Computed properties of Ca4P2ClBr (P2/m)

Ca4P2ClBr was derived from Sr4P2ClBr (P2/m; itself a constructed crystal) by replacing Sr by Ca.

Our DFT code relaxed the cell in r2SCAN, with our DFT code's soft PAW datasets, plane waves to 500 eV, Gaussian smearing of 0.02 eV. That geometry also served for the hybrid HSE06 (Quantum ESPRESSO). A copy was also relaxed with PBEsol (our DFT code).

Computing times, on virtual CPUs of a shared AMD EPYC server
Method | k-points | One run
r2SCAN (our DFT code) | 3×6×3 | 30 s on 1 CPU
PBEsol (our DFT code) | 3×6×3 | 21 s on 1 CPU
HSE06 (Quantum ESPRESSO) | 2×3×2 | not given
DSH (VASP) | 2×3×2 | not given
One run is the wall time to compute the 8-atom cell from scratch, at fixed geometry with those k-points, plus any analysis of its bands, orbitals and charges, which differs between methods. One run of DSH (VASP) leaves out the run for its permittivity.

The formation energy's elemental references include the Br2 molecule and orthorhombic P.

The crystal is monoclinic (P2/m). Its primitive cell in extended XYZ format, in Å:
8
Lattice="7.2794 0 0.0015 0 4.2032 0 -2.4285 0 6.8829" pbc="T T T"
P 0 0 0
P 3.64 2.102 0.001
Cl 2.425 0 3.442
Br -1.214 2.102 3.441
Ca 0.012 0 5.453
Ca 4.839 0 1.431
Ca 1.226 2.102 1.444
Ca 3.624 2.102 5.441

At 0 K, r2SCAN finds no imaginary vibration at the zone centre.

Property | Method and value
Band gap (eV) | r2SCAN gives 1.85, HSE06 gives 2.33, PBEsol gives 1.37
Formation energy (eV/atom) | r2SCAN gives −1.889, PBEsol gives −1.678
Volume per atom (Å³) | r2SCAN gives 26.33, PBEsol gives 25.40
Mean static permittivity | r2SCAN gives 13.0, PBEsol gives 14.2
Bulk modulus (GPa) | PBEsol gives 38
Harmonic-mean hole mass (m_e) | r2SCAN gives 0.79, PBEsol gives 0.68

In r2SCAN the gap is direct; the valence edge is mainly P p; the conduction edge is mainly Ca d. The hybrid DSH in the program VASP disagrees on the band gap, giving 2.95 eV.